Relaxed point defects in LuInO3 (P63cm)

Each is one defect in a periodic cell, named by the atoms that it adds and removes. Nearby atoms may have rearranged, and its site needn't be the most stable one. Unless it was free, the lattice is the bulk crystal's, which may come from another functional.

Lu in place of one O atom (In18Lu19O53, charge -2, atomic moments summing to 0.7 μB), loosely relaxed in r2SCAN:
90
Lattice="9.3028 5.3709 0 0 10.7419 0 0 0 12.1894" pbc="T T T"
Lu 0.017 10.747 0.008
Lu 3.144 5.398 0.122
Lu 6.24 10.661 0.086
Lu 3.246 12.566 0.309
Lu 3.175 9.003 0.396
Lu 6.295 3.654 0.525
Lu 0.079 3.608 0.59
Lu 6.307 7.137 0.559
Lu 0.087 7.212 0.595
O 1.999 10.817 0.914
O 5.378 12.407 1.067
O 4.999 5.406 1.237
O 8.547 6.987 1.237
O 8.092 10.828 1.228
O 2.286 3.661 1.262
O 2.293 7.109 1.254
O 5.255 9.067 1.252
O 8.492 14.557 1.323
O 6.253 3.751 2.919
O 6.506 6.98 2.864
In 1.565 11.273 2.871
O 0.216 7.152 3.016
O 9.281 9.143 2.969
O 2.747 9.496 3.158
O 3.619 12.445 3.171
In 5.696 12.501 3.151
In 5.029 8.429 3.309
In 2.08 3.333 3.394
In 5.084 5.437 3.371
In 8.46 7.226 3.432
In 2.329 7.289 3.401
In 8.203 10.857 3.379
In 8.307 14.214 3.429
O 2.999 5.197 3.832
O 6.042 10.354 3.877
O 9.155 15.974 4.036
Lu 3.865 10.726 4.554
O 5.353 5.335 5.47
O 1.945 7.295 5.543
O 8.102 7.391 5.504
O 8.428 10.726 5.503
O 8.068 14.004 5.519
O 1.937 3.37 5.57
O 4.912 12.344 5.725
O 4.797 9.128 5.814
O 2.345 10.746 5.954
Lu 3.061 5.332 6.126
Lu 9.264 5.349 6.226
Lu 6.383 10.69 6.308
Lu 6.174 14.27 6.634
Lu 6.178 7.12 6.651
Lu 9.274 8.945 6.665
Lu 9.267 12.486 6.658
Lu 2.95 1.961 6.843
Lu 2.914 8.729 6.838
O 0.798 1.642 7.435
O 4.052 3.795 7.379
O 1.222 5.338 7.399
O 7.365 5.352 7.353
O 4.051 6.896 7.396
O 7.152 9.045 7.434
O 0.771 9.07 7.423
O 7.154 12.35 7.454
O 6.209 3.588 9.038
O 3.055 1.866 9.104
O 0.03 7.113 9.075
O 6.221 7.141 9.067
O 3.025 8.867 9.086
O 9.291 8.982 9.097
In 4.342 10.733 9.214
In 1 1.814 9.504
In 4.152 3.619 9.47
In 1.047 5.358 9.525
In 7.231 5.357 9.467
In 4.154 7.148 9.492
In 0.987 8.92 9.513
In 7.255 8.918 9.546
In 7.287 12.576 9.543
O 3.105 5.379 9.942
O 9.29 5.371 9.895
O 6.495 10.759 10.076
O 4.069 10.73 11.36
O 1.186 2.083 11.504
O 4.35 3.485 11.509
O 7.072 5.407 11.535
O 4.329 7.338 11.527
O 1.173 8.759 11.54
O 7.542 12.975 11.533
O 0.892 5.402 11.61
O 7.421 8.704 11.61

In in place of one O atom (In19Lu18O53, charge +1), loosely relaxed in r2SCAN:
90
Lattice="9.3028 5.3709 0 0 10.7419 0 0 0 12.1894" pbc="T T T"
Lu 3.093 5.369 0.052
Lu 6.253 10.739 0.062
Lu 3.175 1.909 0.379
Lu 3.176 8.828 0.379
Lu 0.006 3.577 0.489
Lu 0.008 7.16 0.489
Lu 6.215 7.155 0.495
Lu 6.218 14.327 0.493
O 2.167 3.755 1.197
O 4.989 5.37 1.231
O 2.168 6.982 1.196
O 8.352 6.954 1.232
O 5.275 9.093 1.182
O 8.116 10.739 1.222
O 5.277 12.386 1.182
O 8.36 14.529 1.235
In 1.472 10.743 2.194
O 2.94 1.718 2.783
O 2.925 9.028 2.78
O 0.025 3.54 2.905
O 0.024 7.196 2.907
O 6.191 7.171 2.935
O 6.193 14.312 2.931
In 2.082 3.537 3.338
In 5.139 5.37 3.329
In 2.081 7.204 3.338
In 5.236 8.998 3.281
In 5.237 12.486 3.279
In 8.252 7.161 3.361
In 8.408 10.739 3.355
In 8.253 14.32 3.362
O 3.058 5.371 3.755
O 0.046 10.742 3.782
O 6.412 10.743 3.776
In 3.434 10.739 4.252
O 1.974 3.379 5.432
O 5.341 5.368 5.394
O 8.156 7.337 5.424
O 1.973 7.359 5.433
O 4.996 8.764 5.408
O 8.54 10.74 5.45
O 4.998 12.712 5.407
O 8.156 14.144 5.425
O 2.152 10.738 5.753
Lu 3.077 5.369 6.112
Lu 6.229 10.741 6.147
Lu 9.277 5.37 6.151
Lu 6.179 3.574 6.558
Lu 6.179 7.165 6.557
Lu 9.296 8.962 6.601
Lu 9.297 12.517 6.602
Lu 3.062 1.855 6.749
Lu 3.061 8.884 6.75
O 4.033 3.777 7.348
O 7.362 5.37 7.288
O 4.031 6.96 7.349
O 7.127 9.118 7.327
O 7.127 12.363 7.327
O 0.891 1.667 7.384
O 1.239 5.37 7.354
O 0.89 9.071 7.383
O 4.343 10.741 7.386
O 6.189 7.18 9.021
O 6.19 14.303 9.02
O 3.08 1.812 9.112
O 3.079 8.927 9.111
O 9.277 8.971 9.072
O 9.278 12.511 9.072
In 4.139 3.613 9.429
In 1.028 5.37 9.448
In 7.178 5.371 9.362
In 4.138 7.126 9.428
In 7.214 8.964 9.436
In 7.215 12.519 9.438
In 0.991 1.808 9.462
In 0.99 8.933 9.463
In 4.112 10.74 9.477
O 9.238 5.371 9.792
O 3.093 5.369 9.906
O 6.171 10.742 9.937
O 6.964 5.368 11.449
O 1.124 1.872 11.545
O 4.268 3.425 11.497
O 0.831 5.37 11.517
O 4.264 7.31 11.495
O 7.36 8.749 11.51
O 1.123 8.868 11.545
O 7.36 12.732 11.512
O 3.833 10.74 11.563
Lu 9.096 5.371 12.036

In in place of one O atom (In19Lu18O53, charge +3), loosely relaxed in r2SCAN:
90
Lattice="9.3028 5.3709 0 0 10.7419 0 0 0 12.1894" pbc="T T T"
Lu 9.282 5.371 0.007
Lu 6.216 10.742 0.023
Lu 3.096 5.371 0.105
Lu 3.12 1.819 0.433
Lu 3.119 8.923 0.432
Lu 0.003 3.585 0.514
Lu 6.233 7.148 0.521
Lu 0.003 7.157 0.514
Lu 6.232 14.335 0.52
O 1.895 10.741 1.07
O 2.144 3.739 1.246
O 2.145 7.003 1.246
O 5.288 9.113 1.21
O 5.287 12.37 1.209
O 4.997 5.37 1.278
O 8.408 6.975 1.289
O 8.057 10.742 1.284
O 8.409 14.51 1.29
O 3.099 1.79 2.892
O 3.098 8.951 2.892
O 0 3.589 3.03
O 6.232 7.146 2.994
O 0 7.151 3.029
O 6.232 14.335 2.994
In 1.944 10.742 3.069
In 2.072 3.577 3.348
In 2.072 7.163 3.348
In 5.197 8.902 3.26
In 5.198 12.579 3.259
In 5.158 5.37 3.361
In 8.293 7.16 3.38
In 8.241 10.741 3.359
In 8.294 14.323 3.38
O 3.085 5.37 3.799
O 0.073 10.743 3.917
O 6.108 10.741 3.884
In 3.715 10.741 5.071
O 5.355 5.371 5.436
O 4.904 8.863 5.418
O 8.457 10.742 5.449
O 4.905 12.619 5.417
O 1.99 3.415 5.463
O 1.99 7.327 5.462
O 8.139 7.319 5.463
O 8.137 14.164 5.461
Lu 3.078 5.371 6.12
Lu 9.163 5.372 6.232
Lu 6.395 10.743 6.259
Lu 0.004 3.573 6.593
Lu 6.196 3.608 6.609
Lu 6.198 7.136 6.61
Lu 0.004 7.168 6.592
Lu 3.07 2.09 6.852
Lu 3.07 8.651 6.853
O 4.134 10.742 7.241
O 0.984 1.58 7.311
O 1.218 5.372 7.334
O 7.128 9.08 7.34
O 0.985 9.163 7.31
O 7.127 12.406 7.342
O 4.071 3.847 7.417
O 7.365 5.368 7.352
O 4.071 6.891 7.419
O 0.007 3.567 8.977
O 0.006 7.177 8.977
O 6.223 7.161 9.041
O 6.222 14.324 9.042
O 3.126 1.844 9.112
O 3.127 8.898 9.113
In 4.121 10.742 9.435
In 1.022 1.797 9.459
In 4.185 3.634 9.536
In 1.027 5.372 9.453
In 7.222 5.371 9.481
In 4.186 7.108 9.536
In 1.022 8.947 9.459
In 7.26 8.939 9.469
In 7.26 12.547 9.47
O 9.294 5.372 9.836
O 6.198 10.743 9.791
O 3.081 5.372 9.938
O 1.118 1.988 11.507
O 0.788 5.371 11.518
O 7.04 5.371 11.541
O 1.118 8.754 11.507
O 7.355 8.771 11.527
O 3.97 10.742 11.494
O 7.354 12.712 11.528
O 4.273 3.436 11.572
O 4.273 7.305 11.573

In in place of one O atom (In19Lu18O53, charge +5), loosely relaxed in r2SCAN:
90
Lattice="9.3028 5.3709 0 0 10.7419 0 0 0 12.1894" pbc="T T T"
Lu 3.061 5.37 0.05
Lu 6.275 10.741 0.103
Lu 3.169 1.924 0.294
Lu 3.169 8.816 0.293
Lu 6.097 3.612 0.354
Lu 6.097 7.128 0.355
Lu 0.072 3.581 0.549
Lu 0.072 7.157 0.549
O 5.235 9.065 1.111
O 5.235 12.416 1.111
O 4.955 5.369 1.191
O 8.094 10.74 1.243
O 2.239 3.699 1.262
O 2.239 7.041 1.262
O 9.24 6.755 1.533
O 9.232 14.722 1.531
In 1.303 10.737 2.491
O 6.371 7.111 2.72
O 6.369 14.368 2.72
O 2.923 9.303 2.783
O 2.921 12.176 2.782
O 9.297 8.993 2.947
O 9.299 12.486 2.948
In 5.296 8.834 3.136
In 5.295 12.646 3.136
In 2.08 3.499 3.344
In 5.184 5.369 3.274
In 2.081 7.237 3.344
In 8.256 10.74 3.375
In 8.328 7.204 3.458
In 8.327 14.275 3.458
O 6.109 10.74 3.628
O 3.093 5.368 3.727
O 9.233 5.369 4.017
In 3.611 10.742 4.337
O 4.733 9.001 5.153
O 4.733 12.483 5.151
O 5.393 5.369 5.326
O 1.923 3.378 5.399
O 1.923 7.362 5.399
O 8.064 7.41 5.473
O 8.349 10.741 5.45
O 8.063 14.07 5.473
O 2.148 10.741 5.671
Lu 3.049 5.369 6.065
Lu 9.266 5.369 6.233
Lu 6.201 10.741 6.224
Lu 6.192 3.628 6.611
Lu 6.191 7.111 6.611
Lu 9.236 8.984 6.608
Lu 9.236 12.497 6.608
Lu 2.97 1.848 6.736
Lu 2.97 8.891 6.736
O 4.047 3.744 7.26
O 1.205 5.37 7.321
O 7.316 5.37 7.332
O 4.046 6.995 7.26
O 0.852 1.689 7.363
O 0.851 9.049 7.363
O 7.009 9.095 7.369
O 4.285 10.742 7.363
O 7.008 12.386 7.371
O 3.069 1.821 9.096
O 6.171 3.598 9.125
O 6.171 7.143 9.125
O 3.069 8.921 9.095
O 9.23 8.987 9.064
O 9.231 12.496 9.065
In 0.976 1.834 9.435
In 4.093 3.632 9.353
In 7.2 5.371 9.433
In 4.093 7.11 9.352
In 0.976 8.907 9.435
In 0.99 5.37 9.45
In 7.193 8.944 9.498
In 4.098 10.742 9.464
In 7.193 12.539 9.499
O 9.258 5.37 9.746
O 3.054 5.371 9.87
O 6.17 10.741 10.025
O 1.156 1.875 11.503
O 4.231 3.464 11.451
O 4.233 7.277 11.451
O 1.156 8.863 11.504
O 0.86 5.368 11.577
O 7.128 5.37 11.598
O 7.438 8.633 11.602
O 3.737 10.74 11.562
O 7.438 12.849 11.602
Lu 9.245 5.369 11.988

In in place of one O atom (In19Lu18O53, charge -1), relaxed in r2SCAN:
90
Lattice="9.3028 5.3709 0 0 10.7419 0 0 0 12.1894" pbc="T T T"
Lu 0.041 10.746 0.012
Lu 3.113 5.326 0.059
Lu 6.209 10.679 0.069
Lu 6.161 14.267 0.444
Lu 6.207 7.099 0.512
Lu 0.065 7.176 0.548
Lu 3.1 12.477 0.534
Lu 3.146 8.893 0.573
O 8.229 10.575 1.015
O 2.041 3.656 1.081
O 8.449 7.061 1.126
O 8.263 14.563 1.057
O 4.963 5.262 1.222
O 2.261 6.922 1.269
O 5.295 9.066 1.263
O 1.887 10.675 1.288
O 5.264 12.318 1.252
O 0.293 7.837 2.8
O 6.175 6.997 2.9
O 6.236 14.288 2.947
O 3.041 1.881 2.961
O 3.204 8.924 3.041
In 8.64 9.944 2.966
In 8.28 14.773 3.107
In 1.915 3.707 3.269
In 8.217 7.379 3.337
In 5.152 5.279 3.361
In 2.12 7.133 3.392
In 5.298 8.88 3.389
In 2.135 10.733 3.372
In 5.108 12.51 3.36
O 0.042 0.241 3.806
O 3.16 5.353 3.85
O 5.98 10.733 3.968
In 8.038 12.194 4.09
O 8.184 14.006 5.303
O 1.99 3.351 5.43
O 5.388 5.301 5.468
O 1.926 7.247 5.509
O 8.13 7.233 5.511
O 5.093 8.643 5.51
O 2.261 10.7 5.456
O 5.061 12.727 5.479
O 8.458 10.791 5.636
Lu 0.01 10.736 6.147
Lu 3.112 5.297 6.157
Lu 6.166 10.662 6.211
Lu 9.299 8.906 6.432
Lu 6.206 7.068 6.609
Lu 3.117 8.879 6.602
Lu 3.117 12.51 6.575
Lu 6.184 14.269 6.631
Lu 0.075 7.106 6.807
O 0.888 1.659 7.335
O 7.469 5.244 7.342
O 4.048 3.705 7.365
O 1.215 5.222 7.409
O 3.994 6.916 7.378
O 0.946 9.111 7.379
O 7.237 9.066 7.37
O 4.315 10.674 7.355
O 7.15 12.359 7.384
O 6.209 7.1 8.97
O 3.121 8.897 9.045
O 3.109 12.466 8.983
O 0.036 7.128 9.087
O 6.193 14.27 9.078
In 1.054 1.699 9.389
In 7.229 5.318 9.433
In 7.2 8.907 9.42
In 4.133 3.504 9.454
In 1.104 5.334 9.459
In 4.164 7.111 9.47
In 1.073 8.918 9.492
In 4.128 10.695 9.473
In 7.247 12.498 9.484
O 0.015 3.525 9.641
O 3.165 5.308 9.9
O 6.194 10.716 9.88
O 9.293 16.052 9.872
O 1.274 1.778 11.439
O 4.228 3.292 11.505
O 6.972 5.375 11.471
O 0.928 5.501 11.486
O 4.253 7.309 11.527
O 7.184 8.691 11.462
O 3.943 10.672 11.542
O 7.365 12.645 11.541
O 1.184 8.745 11.556
Lu 0.033 3.516 12.139

In in place of one O atom (In19Lu18O53, charge +2, atomic moments summing to 0.7 μB), loosely relaxed in r2SCAN:
90
Lattice="9.3028 5.3709 0 0 10.7419 0 0 0 12.1894" pbc="T T T"
Lu 6.279 10.74 0.041
Lu 3.107 5.37 0.064
Lu 3.203 1.909 0.309
Lu 3.205 8.829 0.309
Lu 0.025 3.57 0.513
Lu 6.246 3.606 0.466
Lu 6.244 7.135 0.467
Lu 0.027 7.169 0.514
O 5.281 9.074 1.139
O 5.281 12.406 1.139
O 2.228 3.687 1.247
O 4.996 5.371 1.213
O 8.378 6.961 1.226
O 2.228 7.053 1.247
O 8.108 10.741 1.241
O 8.385 14.522 1.231
In 1.578 10.744 2.237
O 0.04 3.556 2.929
O 6.243 3.634 2.922
O 6.242 7.106 2.925
O 0.042 7.182 2.931
O 3.062 9.176 2.943
O 3.067 12.311 2.946
In 5.294 8.894 3.2
In 5.296 12.587 3.2
In 5.107 5.37 3.317
In 2.109 3.485 3.366
In 8.303 7.143 3.354
In 2.11 7.255 3.367
In 8.343 10.741 3.354
In 8.304 14.337 3.356
O 6.243 10.74 3.718
O 3.034 5.369 3.768
O 0.105 10.741 3.791
In 3.588 10.74 4.418
O 4.806 9.007 5.294
O 4.809 12.472 5.294
O 5.323 5.367 5.392
O 8.128 7.328 5.417
O 8.442 10.739 5.439
O 8.129 14.152 5.419
O 1.944 3.371 5.45
O 1.944 7.366 5.452
O 2.151 10.74 5.763
Lu 3.052 5.369 6.109
Lu 9.272 5.369 6.144
Lu 6.229 10.74 6.183
Lu 6.184 3.613 6.568
Lu 6.183 7.125 6.568
Lu 9.267 8.958 6.594
Lu 9.267 12.521 6.595
Lu 2.989 1.851 6.787
Lu 2.987 8.887 6.788
O 4.043 3.747 7.305
O 1.205 5.37 7.339
O 7.336 5.37 7.283
O 4.043 6.991 7.304
O 7.076 9.085 7.307
O 7.076 12.394 7.308
O 0.843 1.663 7.391
O 0.841 9.075 7.391
O 4.315 10.741 7.399
O 6.188 3.579 9.015
O 6.188 7.161 9.015
O 3.056 1.825 9.126
O 3.054 8.915 9.125
O 9.254 8.981 9.057
O 9.254 12.5 9.057
In 4.131 3.621 9.402
In 7.193 5.37 9.377
In 4.131 7.117 9.401
In 7.196 8.955 9.436
In 7.197 12.528 9.437
In 0.965 1.82 9.473
In 1.009 5.37 9.459
In 0.964 8.92 9.474
In 4.102 10.74 9.468
O 9.245 5.371 9.809
O 3.078 5.368 9.88
O 6.172 10.742 9.92
O 1.138 1.887 11.549
O 4.28 3.451 11.474
O 7.005 5.368 11.462
O 4.275 7.285 11.471
O 7.386 8.759 11.511
O 1.139 8.855 11.55
O 3.853 10.74 11.545
O 7.386 12.724 11.513
O 0.87 5.371 11.558
Lu 9.14 5.371 12.065

In in place of one O atom (In19Lu18O53, charge +4, atomic moments summing to 0.7 μB), loosely relaxed in r2SCAN:
90
Lattice="9.3028 5.3709 0 0 10.7419 0 0 0 12.1894" pbc="T T T"
Lu 3.098 5.369 0.067
Lu 6.296 10.739 0.073
Lu 3.194 1.897 0.306
Lu 3.197 8.838 0.306
Lu 6.18 3.605 0.428
Lu 6.188 7.132 0.436
Lu 0.061 3.571 0.538
Lu 0.065 7.167 0.538
O 5.273 9.079 1.133
O 5.271 12.4 1.132
O 4.996 5.368 1.219
O 8.121 10.74 1.24
O 2.239 3.686 1.256
O 2.241 7.052 1.257
O 8.795 6.814 1.388
O 8.832 14.675 1.401
In 1.267 10.739 2.237
O 6.291 7.131 2.836
O 2.961 9.246 2.82
O 2.961 12.235 2.82
O 6.299 14.345 2.829
O 0.021 3.588 2.95
O 0.023 7.146 2.951
In 5.275 8.89 3.169
In 5.276 12.591 3.168
In 5.155 5.366 3.306
In 2.098 3.493 3.356
In 2.099 7.246 3.357
In 8.305 7.181 3.432
In 8.311 10.739 3.364
In 8.31 14.298 3.434
O 3.074 5.369 3.746
O 6.197 10.74 3.662
O 0.054 10.743 3.911
In 3.457 10.741 4.318
O 4.705 9.068 5.185
O 4.706 12.414 5.184
O 1.94 3.376 5.422
O 5.365 5.367 5.361
O 1.941 7.364 5.422
O 8.387 10.741 5.443
O 8.093 7.355 5.459
O 8.096 14.126 5.46
O 2.141 10.74 5.772
Lu 3.054 5.369 6.092
Lu 9.273 5.37 6.199
Lu 6.188 10.741 6.182
Lu 6.194 3.63 6.611
Lu 6.193 7.109 6.61
Lu 9.247 8.979 6.602
Lu 9.248 12.501 6.603
Lu 2.985 1.846 6.768
Lu 2.984 8.893 6.769
O 4.053 3.743 7.288
O 1.208 5.37 7.332
O 7.323 5.37 7.312
O 4.052 6.995 7.288
O 7.03 9.091 7.327
O 7.03 12.391 7.328
O 0.849 1.691 7.376
O 0.848 9.047 7.376
O 4.312 10.741 7.4
O 3.07 1.825 9.123
O 6.184 3.585 9.068
O 6.185 7.157 9.066
O 3.071 8.916 9.122
O 9.243 8.992 9.061
O 9.243 12.491 9.061
In 0.976 1.835 9.446
In 4.119 3.623 9.391
In 7.185 5.371 9.403
In 4.121 7.119 9.392
In 0.977 8.906 9.447
In 1.011 5.37 9.46
In 7.2 8.95 9.466
In 4.118 10.742 9.47
In 7.202 12.536 9.467
O 9.248 5.371 9.726
O 3.081 5.371 9.885
O 6.198 10.744 9.984
O 1.159 1.865 11.52
O 4.287 3.455 11.483
O 7.053 5.367 11.519
O 4.292 7.281 11.484
O 1.16 8.871 11.518
O 0.883 5.37 11.57
O 7.425 8.673 11.565
O 3.838 10.739 11.55
O 7.429 12.814 11.568
Lu 9.183 5.371 11.943
